Relaxed point defects in Al2SnMgP4 (I-4)

Each is one defect in a periodic cell, named by the atoms that it adds and removes. Nearby atoms may have rearranged, and its site needn't be the most stable one. Unless it was free, the lattice is the bulk crystal's, which may come from another functional.

Mg in place of one P atom (Al12Mg7P23Sn6, charge +2, atomic moments summing to 0.4 μB), relaxed in r2SCAN:
48
Lattice="2.8289 -8.4866 -5.6395 2.8289 8.4866 -5.6395 8.4866 -2.8289 5.6395" pbc="T T T"
Al 5.667 -2.9 -8.419
Al 5.378 3.049 -8.088
P 7.063 -1.453 -7.159
P 4.166 1.459 -7.004
P 4.348 -4.239 -6.911
Al 8.521 -2.757 -5.74
Sn 11.158 0.005 -5.707
Al 2.943 -2.783 -5.627
Sn 5.685 -0.014 -5.597
Al 8.485 2.821 -5.626
Sn 5.638 5.672 -5.574
Mg 3.115 -6.007 -5.429
Sn 5.909 -5.824 -5.364
P 12.766 -4.386 -4.159
P 7.351 -4.132 -4.22
P 4.161 -1.407 -4.157
P 9.761 -1.406 -4.229
P 7.218 1.416 -4.212
P 4.116 4.212 -4.202
Mg 5.531 -8.309 -3.013
Mg 11.281 -2.852 -2.865
Al 8.553 -5.605 -2.828
Mg 5.716 -2.845 -2.831
Al 2.871 0.029 -2.781
Al 8.478 -0.009 -2.813
Mg 5.693 2.841 -2.822
Mg 11.286 2.834 -2.808
P 7.023 -6.879 -1.517
P 7.109 4.397 -1.452
P 9.913 -10.003 -1.408
P 9.969 -4.402 -1.387
P 4.253 -4.33 -1.39
P 1.435 -1.309 -1.426
P 7.114 -1.33 -1.41
P 4.34 1.276 -1.428
P 9.905 1.267 -1.428
Al 11.131 5.352 -0.055
Sn 8.538 -2.848 -0.003
Al 5.69 -0.051 -0.025
Al 11.271 -0.008 0.04
Sn 8.427 2.769 -0.031
P 10.058 -7.134 1.366
P 6.964 -4.23 1.404
P 4.327 -1.36 1.435
P 6.918 1.388 1.426
P 10.037 -1.445 1.454
Mg 8.538 0.05 2.747
Al 5.653 -2.82 2.773

Mg in place of one P atom (Al12Mg7P23Sn6, charge -2, atomic moments summing to 0.4 μB), loosely relaxed in r2SCAN:
48
Lattice="2.8289 -8.4866 -5.6395 2.8289 8.4866 -5.6395 8.4866 -2.8289 5.6395" pbc="T T T"
Al 5.624 -2.888 -8.366
Al 5.806 2.7 -8.209
P 7.065 -1.394 -7.198
P 4.174 1.535 -6.974
P 4.317 -4.258 -6.905
Al 8.545 -2.672 -5.751
Al 2.879 -2.881 -5.57
Sn 5.648 -0.006 -5.619
Al 2.8 2.834 -5.578
Al 2.911 8.209 -5.565
Sn 5.665 5.717 -5.547
Sn 5.955 -5.864 -5.391
Mg 3.178 -6.118 -5.278
P 7.371 -4.076 -4.299
P 12.794 -4.364 -4.172
P 4.151 -1.446 -4.168
P 9.811 -1.36 -4.248
P 7.232 1.416 -4.229
P 4.094 4.25 -4.163
Mg 4.981 -7.929 -3.271
Mg 11.341 2.723 -2.853
Mg 5.715 2.858 -2.853
Al 8.441 -5.591 -2.841
Mg 5.696 -2.918 -2.814
Mg 11.307 -2.818 -2.846
Al 2.867 -0.023 -2.771
Al 8.486 -0.031 -2.829
P 6.751 -6.764 -1.706
P 1.437 -1.405 -1.479
P 4.406 1.237 -1.502
P 7.116 4.427 -1.46
P 9.953 -4.441 -1.393
P 7.102 -1.349 -1.398
P 9.871 1.269 -1.398
P 10.052 -10.152 -1.346
P 4.212 -4.282 -1.302
Sn 8.382 -8.39 -0.232
Al 5.646 -5.606 -0.026
Sn 8.536 -2.879 0.015
Al 5.646 -0.082 0.017
Sn 8.418 2.797 0.018
P 10.122 -7.215 1.446
P 6.965 -4.248 1.44
P 10.04 -1.447 1.467
P 6.884 1.371 1.461
P 4.253 -1.244 1.561
Al 5.695 -2.737 2.8
Mg 8.492 -0.022 2.825

Al in place of one P atom (Al13Mg6P23Sn6, charge -2), relaxed in r2SCAN:
48
Lattice="2.8289 -8.4866 -5.6395 2.8289 8.4866 -5.6395 8.4866 -2.8289 5.6395" pbc="T T T"
Al 5.635 -2.774 -8.467
Al 5.608 2.882 -8.401
P 4.286 -4.076 -7.072
P 7.091 -1.544 -7.04
P 4.167 1.594 -7.003
Al 2.872 -2.82 -5.666
Sn 5.664 0.039 -5.673
Al 8.497 -2.826 -5.621
Sn 5.609 -5.762 -5.525
P 12.832 -4.24 -4.283
P 7.245 -4.242 -4.234
P 4.146 -1.39 -4.238
P 9.807 -1.385 -4.232
P 7.202 1.436 -4.224
P 4.099 4.289 -4.209
Al 4.064 -7.228 -4.055
Mg 5.66 -2.87 -2.859
Al 8.485 -5.654 -2.834
Mg 11.35 -2.803 -2.844
Al 2.855 0.002 -2.825
Al 8.491 -0.003 -2.84
Mg 5.639 2.849 -2.832
Mg 11.281 2.799 -2.84
Mg 5.826 -8.579 -2.747
P 9.879 -10.025 -1.491
P 1.406 -1.325 -1.52
P 7.079 -1.308 -1.455
P 4.271 1.291 -1.455
P 7.118 -6.946 -1.399
P 9.932 -4.363 -1.446
P 4.218 -4.34 -1.393
P 9.864 1.29 -1.407
P 7.068 4.387 -1.448
Sn 8.569 -8.459 0.013
Al 5.653 -5.66 -0.036
Sn 2.811 -2.786 -0.015
Sn 8.499 -2.842 -0.015
Al 5.65 -0.012 -0.049
Sn 8.43 2.824 0.021
Al 11.262 0.016 0.055
P 10.046 -6.993 1.436
P 6.95 -4.267 1.4
P 4.422 -1.446 1.384
P 6.915 1.375 1.419
P 9.991 -1.417 1.459
Al 5.665 -2.842 2.772
Mg 8.5 0.046 2.863
Al 8.466 -2.866 5.534

Al in place of one P atom (Al13Mg6P23Sn6, charge -1, atomic moments summing to 0.3 μB), relaxed in r2SCAN:
48
Lattice="2.8289 -8.4866 -5.6395 2.8289 8.4866 -5.6395 8.4866 -2.8289 5.6395" pbc="T T T"
Al 5.632 -2.789 -8.484
Mg 8.61 -0.034 -8.327
Al 5.646 2.848 -8.282
P 4.288 -4.09 -7.077
P 7.059 -1.521 -7.06
P 4.163 1.566 -6.985
Al 8.505 -2.806 -5.653
Sn 5.691 -5.686 -5.606
Al 2.875 -2.843 -5.647
Sn 5.648 0.024 -5.638
P 12.801 -4.269 -4.281
Al 4.017 -7.126 -4.209
P 7.264 -4.208 -4.241
P 4.139 -1.412 -4.214
P 9.802 -1.391 -4.235
P 7.213 1.422 -4.222
P 4.098 4.28 -4.215
Mg 5.652 2.846 -2.855
Mg 11.307 2.76 -2.87
Al 8.509 -5.631 -2.838
Mg 5.671 -2.864 -2.845
Mg 11.34 -2.814 -2.842
Al 2.848 -0.003 -2.821
Al 8.488 -0.012 -2.829
P 9.87 -10.028 -1.489
P 1.408 -1.357 -1.53
P 4.291 1.29 -1.477
P 7.059 4.389 -1.462
P 7.128 -6.902 -1.389
P 9.944 -4.371 -1.423
P 4.243 -4.316 -1.355
P 7.079 -1.311 -1.437
P 9.873 1.283 -1.417
Al 11.254 5.547 -0.134
Sn 8.549 -8.482 0.004
Al 5.667 -5.643 0.005
Sn 2.803 -2.782 0.003
Sn 8.505 -2.838 -0.007
Al 5.65 -0.005 -0.04
Sn 8.423 2.812 -0.012
Al 11.257 0.014 0.055
P 10.087 -7.093 1.43
P 6.962 -4.242 1.424
P 4.366 -1.391 1.406
P 6.919 1.385 1.42
P 9.996 -1.42 1.462
Al 5.641 -2.819 2.773
Mg 8.494 0.033 2.853

Sn in place of one P atom (Al12Mg6P23Sn7, charge -1), relaxed in r2SCAN:
48
Lattice="2.8289 -8.4866 -5.6395 2.8289 8.4866 -5.6395 8.4866 -2.8289 5.6395" pbc="T T T"
Al 5.643 -2.787 -8.478
Al 5.573 2.921 -8.357
Mg 8.683 -0.146 -8.302
P 4.268 -4.077 -7.087
P 7.071 -1.568 -7.022
P 4.175 1.575 -7.004
Al 2.862 -2.814 -5.654
Sn 5.666 0.03 -5.653
Sn 5.686 -5.652 -5.635
Al 8.511 -2.828 -5.621
P 12.812 -4.261 -4.271
P 7.253 -4.227 -4.222
P 4.139 -1.392 -4.228
P 9.809 -1.387 -4.229
P 7.215 1.427 -4.227
P 4.101 4.279 -4.214
Sn 4.117 -7.221 -4.073
Mg 5.658 2.847 -2.855
Al 8.496 -5.654 -2.828
Mg 5.658 -2.854 -2.849
Mg 11.339 -2.809 -2.839
Al 2.842 0.007 -2.829
Al 8.492 -0.007 -2.834
Mg 11.275 2.801 -2.845
P 9.865 -10.02 -1.489
P 1.405 -1.328 -1.515
P 4.281 1.299 -1.475
P 7.128 -6.934 -1.387
P 9.929 -4.361 -1.44
P 4.225 -4.327 -1.386
P 7.074 -1.3 -1.449
P 9.873 1.284 -1.412
P 7.064 4.381 -1.45
Al 11.235 5.575 -0.133
Sn 8.554 -8.464 0.019
Al 5.658 -5.655 -0.023
Sn 2.804 -2.787 -0.006
Sn 8.494 -2.834 -0.017
Al 5.649 -0.003 -0.041
Al 11.267 0.011 0.047
Sn 8.431 2.811 0
P 10.033 -7.006 1.429
P 6.952 -4.255 1.402
P 4.409 -1.441 1.384
P 6.92 1.386 1.418
P 9.992 -1.417 1.45
Al 5.656 -2.844 2.771
Mg 8.491 0.029 2.845

Sn in place of one Mg atom (Al12Mg5P24Sn7, charge +2), loosely relaxed in r2SCAN:
48
Lattice="2.8289 -8.4866 -5.6395 2.8289 8.4866 -5.6395 8.4866 -2.8289 5.6395" pbc="T T T"
Al 5.633 -2.814 -8.412
P 4.22 -4.127 -7.076
P 7.073 -1.525 -7.061
P 4.245 1.538 -7.085
Sn 5.6 -0.028 -5.668
Sn 5.613 -5.611 -5.606
Al 8.436 -2.804 -5.61
P 4.117 -7.08 -4.221
P 12.872 -4.256 -4.226
P 7.195 -4.249 -4.213
P 4.116 -1.438 -4.22
P 9.763 -1.398 -4.221
P 7.2 1.4 -4.218
P 4.128 4.26 -4.221
Al 2.818 -0.018 -2.88
Mg 5.655 -8.471 -2.82
Al 2.831 -5.654 -2.837
Al 8.472 -5.656 -2.802
Mg 5.665 -2.827 -2.82
Mg 11.306 -2.838 -2.838
Al 8.512 -0.025 -2.765
Sn 5.66 2.828 -2.814
P 9.866 -10.05 -1.402
P 7.054 -6.947 -1.413
P 4.248 -4.374 -1.433
P 9.903 -4.372 -1.433
P 1.438 -1.27 -1.424
P 7.072 -1.294 -1.417
P 4.228 1.289 -1.416
P 9.934 1.293 -1.415
P 7.082 4.376 -1.411
Sn 8.479 -8.473 0.004
Al 11.294 -5.67 -0.009
Al 5.682 -5.611 -0.017
Sn 2.885 -2.796 -0.045
Sn 8.498 -2.841 -0.012
Al 11.307 -0.059 -0.018
Al 5.709 -0.012 0.017
Sn 8.518 2.774 0.042
P 10.021 -7.075 1.425
P 6.96 -4.239 1.43
P 4.365 -1.391 1.419
P 10.012 -1.414 1.424
P 6.94 1.416 1.444
Mg 8.51 -5.646 2.818
Al 5.676 -2.806 2.771
Mg 8.46 -0.033 2.835
Al 8.49 -2.83 5.63

Sn in place of one Mg atom (Al12Mg5P24Sn7, charge +1, atomic moments summing to 0.4 μB), relaxed in r2SCAN:
48
Lattice="2.8289 -8.4866 -5.6395 2.8289 8.4866 -5.6395 8.4866 -2.8289 5.6395" pbc="T T T"
Al 5.632 -2.808 -8.424
P 4.224 -4.113 -7.067
P 7.101 -1.559 -7.075
P 4.216 1.567 -7.087
Sn 5.599 -0.038 -5.712
Sn 5.623 -5.603 -5.607
Al 8.429 -2.808 -5.623
Al 14.127 -2.842 -5.631
Sn 11.3 0.005 -5.642
P 4.112 -7.076 -4.219
P 12.843 -4.279 -4.234
P 7.198 -4.243 -4.197
P 4.12 -1.439 -4.205
P 9.763 -1.416 -4.232
P 7.208 1.38 -4.197
P 4.114 4.267 -4.228
Al 2.829 -0.022 -2.867
Mg 5.655 -8.479 -2.821
Al 8.478 -5.661 -2.798
Al 2.815 -5.648 -2.834
Mg 5.665 -2.821 -2.805
Mg 11.309 -2.837 -2.841
Al 8.539 -0.029 -2.765
Sn 5.671 2.845 -2.821
P 9.87 -10.051 -1.405
P 7.046 -6.941 -1.409
P 4.246 -4.38 -1.423
P 9.903 -4.368 -1.422
P 1.426 -1.263 -1.42
P 7.088 -1.286 -1.411
P 9.995 1.246 -1.421
P 4.241 1.294 -1.41
P 7.047 4.434 -1.415
Al 11.3 -5.66 -0.005
Al 5.671 -5.625 0.004
Sn 2.874 -2.793 -0.049
Sn 8.501 -2.836 0.002
Al 11.316 -0.062 -0.013
Al 5.72 0.001 0.015
Sn 8.497 2.747 -0.034
P 10.021 -7.072 1.406
P 6.952 -4.238 1.443
P 4.367 -1.379 1.397
P 10.021 -1.413 1.442
P 6.942 1.409 1.464
Mg 8.515 -5.656 2.819
Al 5.657 -2.791 2.771
Mg 8.465 -0.023 2.844

Al in place of one Mg atom (Al25Mg11P48Sn12, charge +1), relaxed in r2SCAN:
96
Lattice="-8.4866 -8.4866 -5.6395 8.4866 -8.4866 -5.6395 5.6577 -5.6577 11.2789" pbc="T T T"
P 1.306 -15.569 -9.851
Al 0.003 -14.155 -8.471
P -1.426 -15.439 -7.074
P 1.414 -12.861 -7.072
Al 2.818 -19.789 -5.633
Al 2.82 -14.115 -5.629
Sn -5.652 -11.315 -5.635
Sn 0.032 -11.316 -5.638
Sn 5.67 -11.304 -5.638
Al -2.824 -8.485 -5.635
P 4.083 -18.347 -4.218
P 1.471 -15.495 -4.151
P -1.469 -12.79 -4.15
P 4.129 -12.734 -4.217
P -4.077 -9.934 -4.215
P 1.544 -9.886 -4.219
P 7.204 -9.888 -4.212
P -1.548 -7.067 -4.209
P 4.118 -7.069 -4.22
Al 2.815 -11.331 -2.857
Al 2.813 -16.956 -2.786
Al 0.003 -14.142 -2.821
Mg 5.678 -14.14 -2.82
Al -2.81 -11.327 -2.786
Al 8.485 -11.302 -2.812
Mg -5.63 -8.5 -2.828
Mg 0.005 -8.467 -2.818
Mg 5.631 -8.511 -2.82
Al -2.842 -5.649 -2.812
Al 2.849 -5.637 -2.823
P -1.351 -15.613 -1.494
P 1.356 -12.675 -1.49
P 1.413 -18.273 -1.425
P 4.256 -15.682 -1.428
P -4.25 -12.597 -1.418
P 7.077 -12.597 -1.417
P 4.205 -10.065 -1.421
P -1.409 -10.014 -1.422
P 9.904 -10.002 -1.414
P -4.265 -6.939 -1.405
P 1.422 -6.92 -1.428
P -1.418 -4.367 -1.424
P 4.269 -4.365 -1.402
Sn 2.843 -19.814 -0.001
Al 0.03 -16.964 -0.014
Al 5.668 -16.982 -0.002
Sn 2.83 -14.173 0
Sn 8.491 -14.153 -0.006
Sn -2.823 -14.115 0.002
Al -0.022 -11.322 -0.012
Al 5.648 -11.329 -0.002
Sn -2.832 -8.471 0.005
Sn 2.82 -8.484 -0.012
Sn 8.46 -8.483 -0.001
Al 5.668 -5.682 0.009
Al 0.002 -5.644 0.003
P 4.375 -18.39 1.42
P 1.285 -15.557 1.429
P 6.945 -15.563 1.418
P -1.29 -12.715 1.432
P 4.35 -12.736 1.419
P 10.034 -12.736 1.416
P 1.294 -9.922 1.4
P 6.948 -9.913 1.42
P -1.277 -7.073 1.419
P 4.363 -7.068 1.42
P 1.291 -4.231 1.431
Mg 2.836 -16.981 2.819
Mg 8.494 -16.968 2.813
Al 5.651 -14.16 2.818
Al 0.005 -14.134 2.832
Al 11.329 -14.144 2.811
Mg -2.85 -11.289 2.817
Mg 2.849 -11.291 2.831
Mg 8.489 -11.333 2.817
Al 0.004 -8.5 2.808
Al 5.675 -8.473 2.784
Mg 2.821 -5.657 2.822
P 4.242 -15.451 4.233
P -1.406 -15.43 4.22
P 9.912 -15.432 4.209
P 7.059 -12.86 4.212
P 12.741 -12.857 4.207
P 1.431 -12.846 4.215
P -1.41 -9.778 4.21
P 4.289 -9.741 4.22
P 1.418 -7.211 4.207
Al -2.822 -14.139 5.64
Al 8.496 -14.137 5.625
Sn 0.003 -11.314 5.639
Al 2.837 -8.483 5.634
Sn 5.665 -11.314 5.651
P 7.212 -9.873 7.047
P 4.142 -7.073 7.048
P 1.545 -9.894 7.055
Mg 5.666 -8.486 8.464

Sn in place of one Al atom (Al23Mg12P48Sn13, charge +1), relaxed in r2SCAN:
96
Lattice="-8.4866 -8.4866 -5.6395 8.4866 -8.4866 -5.6395 5.6577 -5.6577 11.2789" pbc="T T T"
P 1.38 -15.491 -9.779
Al -0.019 -14.112 -8.427
P -1.406 -15.437 -7.058
P 1.418 -12.845 -7.056
Sn 5.613 -11.362 -5.66
Al 2.817 -14.152 -5.637
Sn -5.608 -11.361 -5.614
Sn -0.001 -11.306 -5.63
P 4.111 -18.379 -4.225
P 1.536 -15.56 -4.215
P -1.538 -12.732 -4.218
P 4.098 -12.745 -4.204
P -4.103 -9.901 -4.219
P 1.544 -9.896 -4.212
P -1.535 -7.074 -4.218
P 4.108 -7.073 -4.22
P 7.109 -9.968 -4.137
Al 2.829 -16.968 -2.822
Mg 5.657 -14.151 -2.819
Mg -0.001 -14.143 -2.819
Al -2.819 -11.319 -2.817
Al 2.819 -11.314 -2.814
Al 8.507 -11.35 -2.787
Mg -5.611 -8.519 -2.778
Mg 0.002 -8.486 -2.818
Mg 5.612 -8.456 -2.775
Al -2.823 -5.665 -2.825
Al 2.82 -5.661 -2.818
P 1.396 -18.245 -1.435
P 4.244 -15.689 -1.427
P -4.245 -12.598 -1.429
P 1.409 -12.605 -1.422
P 7.063 -12.612 -1.418
P -1.413 -10.026 -1.425
P 4.232 -10.034 -1.415
P 9.899 -10.03 -1.421
P -4.235 -6.935 -1.416
P 1.414 -6.948 -1.421
P -1.413 -4.379 -1.42
P 4.262 -4.387 -1.436
Al 5.658 -16.964 -0.001
Sn 8.482 -14.153 0
Sn -2.827 -14.135 -0.012
Sn 2.836 -14.14 -0.007
Al 0.003 -11.31 -0.004
Al 5.654 -11.316 0.004
Sn -2.819 -8.483 0.001
Sn 2.824 -8.487 0.009
Sn 8.486 -8.494 0.012
Al 0.003 -5.667 0.002
Al 5.665 -5.665 0.006
Sn 0 -0.001 0
P 4.373 -18.385 1.418
P 1.3 -15.565 1.413
P 6.943 -15.562 1.425
P -1.284 -12.729 1.418
P 4.371 -12.731 1.423
P 10.017 -12.724 1.416
P 1.286 -9.906 1.428
P 6.939 -9.902 1.424
P -1.284 -7.068 1.427
P 4.37 -7.071 1.422
P 1.29 -4.248 1.422
Mg 2.836 -16.967 2.822
Mg 8.482 -16.968 2.818
Al 11.284 -14.164 2.785
Al 0.035 -14.124 2.785
Al 5.656 -14.145 2.817
Mg -2.796 -11.272 2.778
Mg 2.836 -11.314 2.814
Mg 8.477 -11.316 2.817
Al 0.007 -8.482 2.816
Al 5.653 -8.487 2.819
Mg 2.833 -5.663 2.824
P -1.341 -15.522 4.141
P 12.662 -12.766 4.138
P 4.246 -15.431 4.217
P 9.9 -15.428 4.22
P 1.419 -12.858 4.217
P 7.07 -12.859 4.209
P -1.41 -9.765 4.219
P 4.243 -9.774 4.216
P 1.415 -7.199 4.215
P 7.064 -7.193 4.209
Al 2.84 -14.143 5.638
Al 8.473 -14.143 5.637
Sn 0.049 -11.269 5.617
Sn 5.659 -11.319 5.631
Al 2.839 -8.476 5.633
Al 8.474 -8.473 5.633
Al 2.833 -2.832 5.638
Sn 11.269 -11.27 5.661
P 1.561 -9.88 7.073
P 7.207 -9.906 7.052
P 4.126 -7.064 7.058
Mg 5.63 -8.529 8.419

Mg in place of one Al atom (Al23Mg13P48Sn12, charge -1), relaxed in r2SCAN:
96
Lattice="-8.4866 -8.4866 -5.6395 8.4866 -8.4866 -5.6395 5.6577 -5.6577 11.2789" pbc="T T T"
Mg 0 -16.971 -11.277
P 1.363 -15.484 -9.784
Al 0.022 -14.119 -8.459
P -1.399 -15.434 -7.073
P 1.402 -12.83 -7.041
Sn -5.639 -11.328 -5.671
Al -2.81 -14.159 -5.645
Al 2.809 -14.152 -5.645
Sn -0.001 -11.299 -5.619
Sn 5.645 -11.328 -5.603
Al -2.842 -8.481 -5.637
P 4.116 -18.381 -4.229
P 1.529 -15.567 -4.225
P 4.081 -12.755 -4.216
P -1.543 -12.731 -4.209
P -4.114 -9.909 -4.219
P 1.54 -9.881 -4.202
P -1.543 -7.071 -4.216
P 4.112 -7.066 -4.225
P 7.123 -9.97 -4.146
Al 2.821 -16.976 -2.826
Mg -0.001 -14.148 -2.82
Mg 5.653 -14.145 -2.835
Al -2.833 -11.313 -2.817
Al 2.825 -11.314 -2.821
Al 8.453 -11.341 -2.82
Mg -5.649 -8.484 -2.816
Mg -0.004 -8.477 -2.809
Mg 5.645 -8.489 -2.818
Al 2.832 -5.658 -2.826
Al -2.827 -5.646 -2.817
P 1.382 -18.229 -1.427
P 4.254 -15.695 -1.442
P -4.246 -12.598 -1.417
P 1.413 -12.603 -1.426
P 7.059 -12.63 -1.41
P -1.413 -10.028 -1.417
P 4.226 -10.022 -1.414
P 9.891 -10.042 -1.44
P -4.237 -6.942 -1.421
P 1.413 -6.937 -1.419
P -1.422 -4.368 -1.415
P 4.269 -4.401 -1.426
Al -0.016 -16.955 0.001
Al 5.652 -16.99 -0.003
Sn 2.844 -14.151 -0.019
Sn 8.466 -14.163 0.003
Sn -2.833 -14.128 0.019
Al -0.002 -11.323 0.007
Al 5.652 -11.316 -0.004
Al 11.3 -11.313 -0.003
Sn -2.827 -8.473 0.003
Sn 2.82 -8.484 0.01
Sn 8.485 -8.5 -0.015
Al 0.005 -5.642 0.003
P 4.357 -18.388 1.415
P 1.315 -15.555 1.401
P 6.936 -15.585 1.43
P -1.277 -12.73 1.438
P 4.372 -12.734 1.42
P 9.996 -12.734 1.402
P 1.282 -9.903 1.43
P 6.938 -9.902 1.42
P -1.274 -7.068 1.424
P 4.372 -7.067 1.427
P 1.299 -4.24 1.421
Mg 2.83 -16.98 2.818
Mg 8.495 -16.976 2.832
Al 0.027 -14.169 2.817
Al 5.654 -14.157 2.817
Al 11.288 -14.112 2.821
Mg -2.836 -11.304 2.819
Mg 2.826 -11.322 2.823
Mg 8.483 -11.31 2.817
Al -0.001 -8.488 2.829
Al 5.656 -8.486 2.82
Mg 2.827 -5.65 2.82
P -1.339 -15.503 4.148
P 12.656 -12.782 4.15
P 4.235 -15.43 4.225
P 9.901 -15.437 4.224
P 7.07 -12.866 4.205
P 1.412 -12.846 4.222
P -1.404 -9.775 4.222
P 4.241 -9.773 4.214
P 1.418 -7.199 4.216
P 7.054 -7.184 4.219
Al 8.492 -14.145 5.637
Sn 5.661 -11.323 5.632
Sn 11.294 -11.303 5.607
Al 2.849 -8.463 5.645
Sn 0.015 -11.297 5.676
P 1.574 -9.867 7.063
P 7.191 -9.906 7.053
P 4.116 -7.051 7.079
Mg 5.66 -8.493 8.46

Al in place of one Sn atom (Al25Mg12P48Sn11, charge -1), relaxed in r2SCAN:
96
Lattice="-8.4866 -8.4866 -5.6395 8.4866 -8.4866 -5.6395 5.6577 -5.6577 11.2789" pbc="T T T"
P 1.288 -15.562 -9.847
Al -0.022 -14.177 -8.42
P 1.418 -12.854 -7.069
P -1.331 -15.495 -6.98
Al -2.789 -14.183 -5.66
Al 0.002 -16.971 -5.637
Al 2.788 -14.181 -5.62
Sn 0.001 -11.322 -5.638
Sn 5.656 -11.319 -5.626
Al -2.833 -8.487 -5.634
Al 8.487 -8.49 -5.63
P 1.48 -15.64 -4.297
P 4.116 -18.391 -4.211
P -1.54 -12.735 -4.214
P 4.103 -12.743 -4.22
P -4.127 -9.887 -4.203
P 1.545 -9.897 -4.218
P 7.195 -9.899 -4.208
P -1.535 -7.068 -4.22
P 4.131 -7.081 -4.206
Al 2.795 -16.951 -2.856
Mg 0.031 -14.187 -2.868
Mg 5.652 -14.145 -2.817
Al -2.832 -11.318 -2.826
Al 2.832 -11.317 -2.819
Al 8.507 -11.28 -2.781
Mg -5.702 -8.517 -2.769
Mg 0.004 -8.485 -2.818
Mg 5.702 -8.455 -2.771
Al -2.83 -5.661 -2.816
Al 2.84 -5.657 -2.82
P 1.414 -18.263 -1.429
P 4.233 -15.695 -1.433
P -4.255 -12.587 -1.419
P 1.407 -12.614 -1.437
P 7.068 -12.604 -1.43
P -1.417 -10.028 -1.428
P 4.249 -10.029 -1.43
P -4.249 -6.945 -1.426
P 1.418 -6.94 -1.421
P -1.414 -4.369 -1.424
P 4.257 -4.378 -1.418
P 9.816 -9.964 -1.342
Sn 2.829 -19.795 0.003
Al 0.002 -16.967 -0.013
Al 5.649 -16.976 -0.001
Sn -2.83 -14.14 -0.013
Sn 2.84 -14.136 -0.006
Sn 8.485 -14.134 0
Al 0.002 -11.319 -0.009
Al 5.7 -11.275 0.017
Al 11.276 -11.275 -0.021
Sn -2.838 -8.488 0
Sn 2.844 -8.486 -0.001
Al 0.004 -5.651 0.006
Sn 2.839 -2.838 0.01
P 7.012 -9.82 1.342
P 4.381 -18.397 1.433
P 1.296 -15.558 1.42
P 6.944 -15.561 1.42
P -1.285 -12.729 1.421
P 4.385 -12.717 1.414
P 10.028 -12.724 1.424
P 1.291 -9.904 1.418
P -1.288 -7.071 1.422
P 4.371 -7.066 1.428
P 1.279 -4.231 1.436
Mg 2.835 -16.977 2.82
Mg 8.488 -16.971 2.821
Al 0.002 -14.148 2.817
Al 5.66 -14.138 2.818
Al 11.315 -14.14 2.817
Mg -2.83 -11.316 2.818
Mg 2.838 -11.316 2.818
Mg 8.46 -11.272 2.772
Al 0.001 -8.489 2.816
Al 5.693 -8.509 2.778
Mg 2.831 -5.651 2.817
P -1.408 -15.435 4.221
P 4.244 -15.426 4.218
P 9.905 -15.431 4.218
P 1.416 -12.856 4.214
P 12.733 -12.858 4.219
P 7.087 -12.847 4.203
P -1.413 -9.776 4.218
P 4.256 -9.766 4.205
P 1.414 -7.198 4.212
P 7.07 -7.195 4.205
Al 8.493 -14.137 5.639
Sn -0.004 -11.321 5.649
Sn 5.667 -11.311 5.63
Al 2.836 -8.485 5.63
P 1.549 -9.897 7.059
P 7.208 -9.896 7.062
P 4.12 -7.071 7.062
Mg 5.661 -8.486 8.46
